Relaxed surfaces of HfVF6 (R-3)

Miller indices refer to the conventional cell with roughly a = 5.6 Å, c = 14.1 Å. A slab's termination, or an adsorbate's site, needn't be the most stable one. Unless it was free, the lattice is the bulk crystal's, which may come from another functional.

A (01-12) slab (36 F, 6 Hf and 6 V atoms), relaxed in r2SCAN:
48
Lattice="5.6451 0 0 0 11.4352 0 0 0 26.9875" pbc="T T F"
F 2.444 2.926 7.555
F 2.444 8.644 7.555
F 4.345 1.614 9.234
F 4.174 4.445 9.232
F 4.345 7.332 9.234
F 4.174 10.162 9.232
Hf 2.84 2.944 9.425
Hf 2.84 8.661 9.425
V 0.014 0.087 9.554
V 0.013 5.805 9.553
F 1.542 1.425 9.728
F 1.366 4.292 9.73
F 1.542 7.143 9.728
F 1.366 10.01 9.73
F 3.145 2.964 11.449
F 3.145 8.682 11.449
F 5.279 0.116 11.524
F 5.279 5.834 11.524
F 1.522 4.593 13.243
F 1.522 10.31 13.243
F 1.248 1.684 13.251
F 1.248 7.402 13.251
Hf 0 0.144 13.494
V 2.823 3.003 13.494
Hf 0 5.862 13.493
V 2.823 8.721 13.494
F 4.123 1.413 13.744
F 4.397 4.322 13.737
F 4.123 7.131 13.744
F 4.397 10.039 13.737
F 0.366 0.172 15.463
F 2.5 3.042 15.538
F 0.366 5.89 15.463
F 2.5 8.759 15.538
F 4.279 1.713 17.257
F 4.103 4.581 17.26
F 4.279 7.431 17.257
F 4.103 10.298 17.26
V 5.632 0.201 17.434
V 5.632 5.919 17.434
Hf 2.805 3.062 17.562
Hf 2.805 8.78 17.562
F 1.471 1.561 17.756
F 1.3 4.392 17.754
F 1.471 7.279 17.755
F 1.3 10.109 17.754
F 3.201 3.08 19.432
F 3.201 8.797 19.432
